Relaxed crystal structures

CoSi (P213), relaxed in PBE:
{"group": "P2_13", "cell": {"a": 4.431}, "sites": [["Co", "4a", 0.145, 0.145, 0.145], ["Si", "4a", 0.8431, 0.8431, 0.8431]]}

CoP3 (Im-3), relaxed in PBE:
{"group": "Im-3", "cell": {"a": 7.724}, "sites": [["Co", "8c", 0.25, 0.25, 0.25], ["P", "24g", 0, 0.3479, 0.1462]]}

TiCoP (Pnma), relaxed in PBE:
{"group": "Pnma", "cell": {"a": 6.028, "b": 3.552, "c": 6.845}, "sites": [["Ti", "4c", 0.0244, 0.25, 0.6784], ["Co", "4c", 0.1399, 0.25, 0.0623], ["P", "4c", 0.7672, 0.25, 0.1214]]}

CoP2 (P21/c), relaxed in PBE:
{"group": "P2_1/c", "cell": {"a": 5.54, "b": 5.544, "c": 5.613, "beta": 114.36}, "sites": [["Co", "4e", 0.2721, 0.0013, 0.2887], ["P", "4e", 0.3392, 0.3711, 0.1824], ["P", "4e", 0.1575, 0.6273, 0.3688]]}

CoSiP (Pmn21), relaxed in PBE:
{"group": "Pmn2_1", "cell": {"a": 2.648, "b": 5.213, "c": 5.673}, "sites": [["Co", "2a", 0, 0.764, 0], ["P", "2a", 0, 0.9201, 0.3704], ["Si", "2a", 0, 0.5753, 0.63]]}

ZnCo2S4 (Fd-3m), relaxed in PBE:
{"group": "Fd-3m", "origin": 2, "cell": {"a": 9.632}, "sites": [["Zn", "8a", 0.125, 0.125, 0.125], ["Co", "16d", 0.5, 0.5, 0.5], ["S", "32e", 0.2659, 0.2659, 0.2659]]}

Co2S3 (R-3c), relaxed in PBE:
{"group": "R-3c", "cell": {"a": 5.682, "c": 15.07}, "sites": [["Co", "12c", 0, 0, 0.3501], ["S", "18e", 0.3025, 0, 0.25]]}

Co2SiP4S (C2/m), relaxed in PBE:
{"group": "I2/m", "cell": {"a": 7.748, "b": 7.796, "c": 7.749, "beta": 90.19}, "sites": [["Co", "4e", 0.25, 0.25, 0.25], ["Co", "4f", 0.25, 0.25, 0.75], ["P", "8j", 0.0041, 0.3478, 0.1459], ["P", "8j", 0.3484, 0.1465, 0.0036], ["Si", "4i", 0.1479, 0, 0.3388], ["S", "4i", 0.8526, 0, 0.3461]]}

CoB (Cmcm), no spin, relaxed in PBE:
{"group": "Cmcm", "cell": {"a": 2.86, "b": 7.191, "c": 3.036}, "sites": [["Co", "4c", 0, 0.1388, 0.25], ["B", "4c", 0, 0.4275, 0.25]]}
